Relaxed structures: R3c BiFeO3(11-20) on Fm-3m K2Se(110)

1 cell of BiFeO3(11-20) on 1 of K2Se(110), with [1-10-1] along [1-10]; the film is strained by −2.9% and −3.6% in the plane and +2.0% along its normal. The learned potential PET-MAD placed the film on the substrate, for up to three pairs of terminations. DFT then relaxed up to 6 Å on each side of the interface, with the rest of the substrate held and the rest of the film rigid, and the same atoms of each slab alone.

The interface (14 Bi, 14 Fe, 14 K, 42 O and 7 Se atoms), relaxed in r2SCAN+rVV10:
91
Lattice="5.3996 0 0 0 7.6361 0 0 0 50.4" pbc="T T F"
K 2.695 1.771 6.624
K 2.695 5.866 6.62
Se 5.392 7.634 6.762
Se 2.693 3.818 9.219
K 5.395 1.921 9.334
K 5.396 5.715 9.338
Se 0 0 11.985
K 2.7 1.909 11.985
K 2.7 5.727 11.985
K 0 1.909 14.685
Se 2.7 3.818 14.685
K 0 5.727 14.685
Se 0 0 17.385
K 2.7 1.909 17.385
K 2.7 5.727 17.385
Se 2.702 3.819 20.015
K 0.004 1.941 20.067
K 0.011 5.691 20.053
K 2.752 5.798 22.628
Se 0.074 0.098 22.749
K 2.716 2.33 22.988
O 4.263 4.26 24.263
O 1.384 4.286 24.564
Bi 0.004 6.057 25.024
O 3.118 6.434 25.203
Bi 5.353 2.772 25.543
O 3.093 2.239 25.661
Fe 2.861 4.501 25.702
Fe 2.876 0.432 26.078
O 4.63 4.393 26.815
O 1.434 7.567 27.108
O 1.975 4.479 27.411
O 4.089 0.227 27.454
O 0.503 2.361 28.05
Fe 0.186 0.504 28.53
Fe 0.216 4.312 28.506
Bi 2.71 2.577 28.596
Bi 2.663 6.377 28.668
O 0.43 6.147 29.068
O 1.939 0.685 29.74
O 4.31 3.842 29.893
O 1.627 3.847 30.053
O 4.647 0.622 30.289
O 3.173 6.187 31.043
Fe 2.933 0.504 31.429
Bi 0.029 2.583 31.439
Fe 2.933 4.323 31.444
Bi 0.029 6.403 31.436
O 3.174 2.369 31.83
O 4.648 4.441 32.584
O 1.586 0.117 32.752
O 4.287 0.116 32.955
O 1.948 4.44 33.123
O 0.473 2.369 33.877
Fe 0.234 0.505 34.278
Bi 2.729 2.585 34.269
Fe 0.233 4.322 34.263
Bi 2.729 6.401 34.273
O 0.474 6.187 34.664
O 1.948 0.623 35.418
O 4.286 3.935 35.586
O 1.587 3.934 35.789
O 4.647 0.622 35.957
O 3.173 6.187 36.711
Fe 2.933 0.504 37.097
Bi 0.029 2.583 37.107
Fe 2.933 4.323 37.112
Bi 0.029 6.403 37.103
O 3.174 2.369 37.498
O 4.648 4.441 38.252
O 1.586 0.117 38.42
O 4.285 0.093 38.591
O 1.943 4.489 38.782
O 0.458 2.405 39.519
Fe 0.194 0.546 39.943
Bi 2.741 2.587 39.926
Fe 0.233 4.314 39.922
Bi 2.706 6.448 39.889
O 0.457 6.172 40.306
O 1.871 0.651 40.979
O 4.226 3.955 41.163
O 4.557 0.643 41.52
O 1.582 3.895 41.539
Fe 2.999 4.308 42.657
O 3.016 6.341 42.669
Bi 5.284 6.325 42.673
Fe 2.43 0.514 42.778
Bi 5.24 2.406 42.936
O 3.122 2.145 43.254
O 0.843 0.362 43.758
O 4.405 4.376 43.828

The strained slab of R3c BiFeO3(11-20) alone (14 Bi, 14 Fe and 42 O atoms), relaxed in r2SCAN+rVV10:
70
Lattice="5.3996 0 0 0 7.6361 0 0 0 33.6" pbc="T T F"
O 4.181 4.144 6.981
O 1.255 4.178 7.389
Bi 5.28 5.851 7.675
O 3.087 6.386 7.894
Bi 5.299 2.669 8.234
Fe 2.8 4.407 8.341
O 3.029 2.277 8.587
Fe 2.841 0.399 8.731
O 4.777 4.551 9.407
O 1.405 7.514 9.754
O 4.077 0.211 10.107
O 2.072 4.477 10.145
O 0.466 2.374 10.623
Fe 0.191 0.49 11.174
Bi 2.743 2.551 11.24
Fe 0.27 4.321 11.18
Bi 2.695 6.37 11.321
O 0.436 6.145 11.738
O 1.912 0.692 12.395
O 4.315 3.835 12.52
O 1.609 3.825 12.717
O 4.65 0.607 12.931
O 3.176 6.173 13.685
Fe 2.936 0.489 14.072
Bi 0.032 2.568 14.081
Fe 2.936 4.308 14.086
Bi 0.032 6.388 14.078
O 3.177 2.354 14.472
O 4.651 4.426 15.226
O 1.589 0.102 15.394
O 4.29 0.102 15.597
O 1.951 4.425 15.765
O 0.476 2.354 16.519
Fe 0.236 0.49 16.92
Bi 2.732 2.57 16.911
Fe 0.236 4.307 16.905
Bi 2.732 6.386 16.915
O 0.477 6.172 17.306
O 1.951 0.608 18.06
O 4.289 3.92 18.228
O 1.59 3.92 18.431
O 4.65 0.607 18.599
O 3.176 6.173 19.353
Fe 2.936 0.489 19.739
Bi 0.032 2.568 19.749
Bi 0.032 6.388 19.745
Fe 2.936 4.308 19.754
O 3.177 2.354 20.14
O 4.651 4.426 20.894
O 1.589 0.102 21.062
O 4.288 0.078 21.233
O 1.946 4.475 21.424
O 0.461 2.39 22.161
Bi 2.709 6.433 22.531
Fe 0.197 0.531 22.585
Bi 2.744 2.573 22.568
Fe 0.236 4.299 22.564
O 0.46 6.157 22.948
O 1.874 0.636 23.621
O 4.229 3.941 23.805
O 4.56 0.628 24.162
O 1.585 3.88 24.181
Fe 3.002 4.293 25.299
O 3.019 6.326 25.311
Bi 5.287 6.31 25.316
Fe 2.433 0.499 25.42
Bi 5.243 2.392 25.578
O 3.125 2.131 25.896
O 0.846 0.347 26.399
O 4.408 4.361 26.47

The interface (14 Bi, 14 Fe, 14 K, 42 O and 7 Se atoms), relaxed in r2SCAN+rVV10:
91
Lattice="5.3996 0 0 0 7.6361 0 0 0 51.2" pbc="T T F"
K 2.695 1.771 6.827
K 2.695 5.866 6.824
Se 5.392 7.634 6.965
Se 2.693 3.818 9.422
K 5.395 1.921 9.537
K 5.396 5.715 9.541
Se 0 0 12.188
K 2.7 1.909 12.188
K 2.7 5.727 12.188
K 0 1.909 14.888
Se 2.7 3.818 14.888
K 0 5.727 14.888
Se 0 0 17.588
K 2.7 1.909 17.588
K 2.7 5.727 17.588
K 0.02 1.933 20.24
K 0.011 5.632 20.197
Se 2.71 3.803 20.28
Se 5.322 7.564 22.741
K 2.747 5.61 23.148
K 2.796 2.123 23.182
O 3.681 3.825 25.13
O 2.002 0.825 25.164
O 1.189 5.198 25.291
Bi 0.329 7.142 25.376
Bi 0.068 3.26 26.199
Fe 2.816 4.861 26.439
Fe 3.039 0.743 26.667
O 3.284 6.584 26.759
O 4.594 1.425 27.426
O 4.331 4.251 27.743
O 1.634 4.125 27.764
O 1.934 1.054 28.143
O 0.482 6.566 28.77
Fe 0.149 0.87 29.057
Fe 0.182 4.719 29.172
Bi 2.695 2.894 29.28
Bi 2.65 6.714 29.341
O 0.488 2.721 29.685
O 1.907 4.856 30.401
O 4.294 0.451 30.506
O 1.589 0.425 30.742
O 4.641 4.821 30.912
O 3.166 2.751 31.666
Fe 2.926 0.886 32.067
Bi 0.022 2.967 32.059
Fe 2.926 4.704 32.053
Bi 0.022 6.783 32.062
O 3.167 6.569 32.453
O 4.641 1.004 33.207
O 1.579 4.316 33.375
O 4.28 4.316 33.578
O 1.941 1.003 33.746
O 0.466 6.569 34.5
Fe 0.226 0.886 34.887
Bi 2.722 2.965 34.896
Fe 0.227 4.704 34.901
Bi 2.722 6.785 34.892
O 0.467 2.751 35.287
O 1.941 4.822 36.041
O 4.279 0.498 36.209
O 1.58 0.498 36.412
O 4.641 4.821 36.58
O 3.166 2.751 37.334
Fe 2.926 0.886 37.735
Bi 0.022 2.967 37.726
Fe 2.926 4.704 37.72
Bi 0.022 6.783 37.73
O 3.167 6.569 38.121
O 4.641 1.004 38.875
O 1.579 4.316 39.043
O 4.294 4.291 39.24
O 1.908 1.053 39.367
O 0.431 6.558 40.078
Bi 2.715 6.73 40.431
Bi 2.699 2.953 40.544
Fe 0.202 0.882 40.576
Fe 0.174 4.716 40.61
O 0.492 2.764 41.038
O 1.898 4.929 41.605
O 1.581 0.269 41.896
O 4.358 0.553 42.028
O 4.549 4.99 42.266
O 2.704 2.705 42.989
Fe 2.917 5.003 43.23
Fe 2.765 0.821 43.262
Bi 0.12 6.836 43.484
Bi 0.586 2.962 43.601
O 3.337 6.782 43.967
O 1.216 1.045 44.419
O 1.589 4.647 44.427

The strained slab of R3c BiFeO3(11-20) alone (14 Bi, 14 Fe and 42 O atoms), relaxed in r2SCAN+rVV10:
70
Lattice="5.3996 0 0 0 7.6361 0 0 0 33.6" pbc="T T F"
Bi 0.047 6.835 6.969
O 1.38 0.694 7.503
O 3.517 3.533 7.502
O 1.075 5.222 7.628
O 3.646 6.63 8.31
Bi 5.398 3.127 8.438
Fe 2.822 4.883 8.541
Fe 2.85 0.69 8.669
O 4.396 1.398 9.555
O 1.649 4.187 9.939
O 4.284 4.306 9.932
O 1.861 1.013 10.225
O 0.439 6.569 10.947
Fe 0.08 0.847 11.133
Fe 0.174 4.721 11.3
Bi 2.681 2.876 11.359
Bi 2.609 6.71 11.486
O 0.457 2.693 11.774
O 1.909 4.873 12.54
O 4.268 0.413 12.626
O 1.592 0.4 12.863
O 4.644 4.803 13.035
O 3.169 2.733 13.789
Fe 2.93 0.868 14.19
Bi 0.025 2.949 14.181
Fe 2.929 4.686 14.175
Bi 0.025 6.765 14.185
O 3.17 6.551 14.576
O 4.644 0.986 15.33
O 1.582 4.298 15.498
O 4.283 4.298 15.701
O 1.944 0.985 15.869
O 0.469 6.551 16.623
Fe 0.229 0.867 17.009
Bi 2.725 2.946 17.018
Fe 0.23 4.686 17.024
Bi 2.725 6.767 17.015
O 0.47 2.733 17.41
O 1.944 4.804 18.164
O 4.282 0.48 18.332
O 1.583 0.48 18.535
O 4.644 4.803 18.703
O 3.169 2.733 19.457
Bi 0.025 2.949 19.849
Fe 2.929 4.686 19.843
Fe 2.93 0.868 19.858
Bi 0.025 6.765 19.852
O 3.17 6.551 20.244
O 4.644 0.986 20.998
O 1.582 4.298 21.166
O 4.297 4.272 21.363
O 1.911 1.035 21.49
O 0.435 6.539 22.201
Bi 2.719 6.711 22.554
Fe 0.205 0.864 22.698
Bi 2.702 2.934 22.667
Fe 0.177 4.697 22.732
O 0.495 2.745 23.161
O 1.902 4.911 23.727
O 1.584 0.251 24.019
O 4.361 0.535 24.15
O 4.552 4.972 24.389
O 2.707 2.687 25.112
Fe 2.768 0.803 25.385
Fe 2.92 4.985 25.353
Bi 0.123 6.817 25.607
Bi 0.589 2.944 25.724
O 3.34 6.763 26.09
O 1.22 1.027 26.542
O 1.592 4.629 26.55

The interface (14 Bi, 14 Fe, 14 K, 42 O and 7 Se atoms), relaxed in r2SCAN+rVV10:
91
Lattice="5.3996 0 0 0 7.6361 0 0 0 51.2" pbc="T T F"
K 2.695 1.771 6.81
K 2.695 5.866 6.806
Se 5.392 7.634 6.948
Se 2.693 3.818 9.405
K 5.395 1.921 9.52
K 5.396 5.715 9.524
Se 0 0 12.171
K 2.7 1.909 12.171
K 2.7 5.727 12.171
K 0 1.909 14.871
Se 2.7 3.818 14.871
K 0 5.727 14.871
Se 0 0 17.571
K 2.7 1.909 17.571
K 2.7 5.727 17.571
K 0.003 1.937 20.23
Se 2.7 3.817 20.231
K 0.006 5.673 20.216
Se 0.128 0.005 22.828
K 2.718 5.802 22.949
K 2.725 2.046 23.04
O 3.298 4.058 24.723
O 3.693 0.902 25.216
Bi 5.013 6.771 25.454
O 1.894 6.436 25.58
Bi 4.464 2.805 26.061
Fe 2.283 4.701 26.25
Fe 2.205 0.593 26.403
O 2.343 2.582 26.645
O 0.402 0.413 27.06
O 3.807 4.84 27.326
O 1.108 4.666 27.798
O 3.125 0.353 27.992
O 5.018 2.575 28.53
Fe 4.749 0.702 28.918
Fe 4.787 4.569 28.896
Bi 1.881 2.787 28.966
Bi 1.897 6.485 29.184
O 5.041 6.436 29.381
O 1.107 0.828 30.096
O 3.49 4.156 30.313
O 0.773 4.187 30.495
O 3.827 0.875 30.68
O 2.352 6.441 31.434
Fe 2.112 0.758 31.821
Bi 4.608 2.837 31.83
Fe 2.112 4.576 31.835
Bi 4.608 6.657 31.827
O 2.353 2.623 32.221
O 3.827 4.694 32.976
O 0.765 0.37 33.143
O 3.466 0.37 33.346
O 1.127 4.693 33.514
O 5.052 2.623 34.268
Fe 4.812 0.758 34.669
Bi 1.908 2.839 34.661
Fe 4.811 4.576 34.655
Bi 1.908 6.655 34.664
O 5.053 6.441 35.055
O 1.127 0.876 35.81
O 3.465 4.188 35.977
O 0.766 4.188 36.18
O 3.827 0.875 36.348
O 2.352 6.441 37.102
Fe 2.112 0.758 37.489
Bi 4.608 2.837 37.498
Fe 2.112 4.576 37.503
Bi 4.608 6.657 37.495
O 2.353 2.623 37.889
O 3.827 4.694 38.644
O 0.765 0.37 38.811
O 3.47 0.356 38.972
O 1.117 4.711 39.164
O 5.067 2.612 39.856
Fe 4.788 0.754 40.323
Bi 1.894 2.748 40.254
Fe 4.829 4.571 40.31
Bi 1.866 6.634 40.284
O 5.026 6.442 40.727
O 1.054 0.901 41.524
O 3.484 4.048 41.558
O 0.705 4.114 41.84
O 3.763 1.095 41.862
O 2.335 6.418 42.669
Fe 2.201 4.533 42.915
Fe 2.222 0.893 42.996
Bi 4.497 2.838 43.263
Bi 4.431 6.651 43.389
O 2.257 2.716 43.543
O 3.732 4.757 44.14
O 3.32 0.436 44.44

The strained slab of R3c BiFeO3(11-20) alone (14 Bi, 14 Fe and 42 O atoms), relaxed in r2SCAN+rVV10:
70
Lattice="5.3996 0 0 0 7.6361 0 0 0 33.6" pbc="T T F"
O 3.866 4.403 7.201
O 3.98 0.688 7.375
O 1.829 6.446 7.672
Bi 4.634 2.628 8.136
Bi 5.044 6.423 8.201
Fe 2.37 4.688 8.334
Fe 2.35 0.574 8.403
O 2.43 2.588 8.538
O 0.705 0.235 9.589
O 0.867 4.829 9.678
O 3.5 5.112 9.793
O 3.297 0.343 10.03
O 4.991 2.607 10.571
Fe 4.778 0.72 11.141
Bi 1.857 2.758 11.12
Fe 4.75 4.576 11.093
Bi 1.9 6.525 11.131
O 5.023 6.43 11.658
O 1.143 0.983 12.255
O 3.488 4.047 12.484
O 0.814 4.124 12.546
O 3.833 0.864 12.839
O 2.358 6.43 13.593
Fe 2.118 0.747 13.98
Bi 4.614 2.826 13.989
Fe 2.118 4.565 13.994
Bi 4.614 6.646 13.986
O 2.359 2.612 14.38
O 3.833 4.684 15.135
O 0.771 0.359 15.302
O 3.472 0.359 15.506
O 1.133 4.683 15.673
O 5.058 2.612 16.427
Fe 4.818 0.747 16.828
Bi 1.914 2.828 16.82
Fe 4.817 4.565 16.814
Bi 1.914 6.644 16.823
O 5.059 6.43 17.214
O 1.133 0.866 17.969
O 3.471 4.177 18.136
O 0.772 4.177 18.34
O 3.833 0.864 18.507
O 2.358 6.43 19.261
Fe 2.118 0.747 19.648
Bi 4.614 2.826 19.657
Fe 2.118 4.565 19.662
Bi 4.614 6.646 19.654
O 2.359 2.612 20.048
O 3.833 4.684 20.803
O 0.771 0.359 20.97
O 3.476 0.346 21.131
O 1.122 4.7 21.323
O 5.073 2.602 22.016
Bi 1.9 2.737 22.413
Bi 1.871 6.624 22.443
Fe 4.794 0.744 22.482
Fe 4.835 4.56 22.469
O 5.032 6.431 22.886
O 1.06 0.89 23.683
O 3.49 4.037 23.717
O 3.769 1.084 24.021
O 0.711 4.104 23.999
O 2.341 6.407 24.828
Fe 2.207 4.522 25.074
Fe 2.228 0.882 25.155
Bi 4.503 2.827 25.422
Bi 4.437 6.64 25.548
O 2.263 2.705 25.703
O 3.738 4.746 26.299
O 3.326 0.425 26.599
